Relaxed structures from a DFT study of the etch step XeF2(g) → 2 F (each on 1 Ti) + Xe (on 1 Ti) (XeF2 breaking its Xe-F bond) on bare TiC(100)

They can include metastable forms and reference structures, such as a clean host or a free molecule. Learned potentials proposed many of the starting structures, and made any amorphous part.

A slab (52 C and 52 Ti atoms), relaxed in r2SCAN+rVV10 with the first 52 atoms held:
104
Lattice="11.0156 0 0 0 11.0156 0 0 0 25" pbc="T T F"
C 0 0 6
Ti 2.118 0.424 6
C 4.237 0.847 6
Ti 6.355 1.271 6
C 8.473 1.695 6
Ti 10.592 2.118 6
C 1.695 2.542 6
Ti 3.813 2.966 6
C 5.931 3.389 6
Ti 8.05 3.813 6
C 10.168 4.237 6
Ti 1.271 4.66 6
C 3.389 5.084 6
Ti 5.508 5.508 6
C 7.626 5.931 6
Ti 9.745 6.355 6
C 0.847 6.779 6
Ti 2.966 7.203 6
C 5.084 7.626 6
Ti 7.203 8.05 6
C 9.321 8.473 6
Ti 0.424 8.897 6
C 2.542 9.321 6
Ti 4.66 9.745 6
C 6.779 10.168 6
Ti 8.897 10.592 6
Ti 0 0 8.16
C 2.118 0.424 8.16
Ti 4.237 0.847 8.16
C 6.355 1.271 8.16
Ti 8.473 1.695 8.16
C 10.592 2.118 8.16
Ti 1.695 2.542 8.16
C 3.813 2.966 8.16
Ti 5.931 3.389 8.16
C 8.05 3.813 8.16
Ti 10.168 4.237 8.16
C 1.271 4.66 8.16
Ti 3.389 5.084 8.16
C 5.508 5.508 8.16
Ti 7.626 5.931 8.16
C 9.745 6.355 8.16
Ti 0.847 6.779 8.16
C 2.966 7.203 8.16
Ti 5.084 7.626 8.16
C 7.203 8.05 8.16
Ti 9.321 8.473 8.16
C 0.424 8.897 8.16
Ti 2.542 9.321 8.16
C 4.66 9.745 8.16
Ti 6.779 10.168 8.16
C 8.897 10.592 8.16
C 0 0 10.32
Ti 2.118 0.424 10.298
C 4.237 0.847 10.32
Ti 6.355 1.271 10.298
C 8.474 1.695 10.32
Ti 10.592 2.119 10.298
C 1.695 2.542 10.32
Ti 3.813 2.966 10.298
C 5.932 3.39 10.32
Ti 8.05 3.813 10.298
C 10.168 4.237 10.32
Ti 1.271 4.66 10.298
C 3.39 5.084 10.32
Ti 5.508 5.508 10.298
C 7.626 5.932 10.32
Ti 9.744 6.355 10.298
C 0.847 6.779 10.32
Ti 2.966 7.203 10.298
C 5.084 7.626 10.32
Ti 7.202 8.05 10.298
C 9.321 8.473 10.32
Ti 0.424 8.897 10.299
C 2.542 9.32 10.32
Ti 4.66 9.745 10.298
C 6.779 10.168 10.32
Ti 8.897 10.592 10.298
Ti 0 0 12.4
Ti 4.237 0.847 12.4
Ti 8.473 1.695 12.4
Ti 1.695 2.542 12.399
Ti 5.932 3.39 12.4
Ti 10.168 4.237 12.4
Ti 3.39 5.084 12.4
Ti 7.626 5.932 12.4
Ti 0.847 6.779 12.4
Ti 5.084 7.627 12.4
Ti 9.321 8.474 12.4
Ti 2.542 9.321 12.4
Ti 6.779 10.168 12.4
C 2.118 0.424 12.502
C 6.355 1.271 12.503
C 10.591 2.119 12.503
C 3.813 2.966 12.502
C 8.05 3.813 12.502
C 1.271 4.66 12.501
C 5.508 5.508 12.503
C 9.744 6.355 12.503
C 2.966 7.202 12.502
C 7.202 8.05 12.503
C 0.424 8.897 12.501
C 4.66 9.745 12.502
C 8.897 10.592 12.502
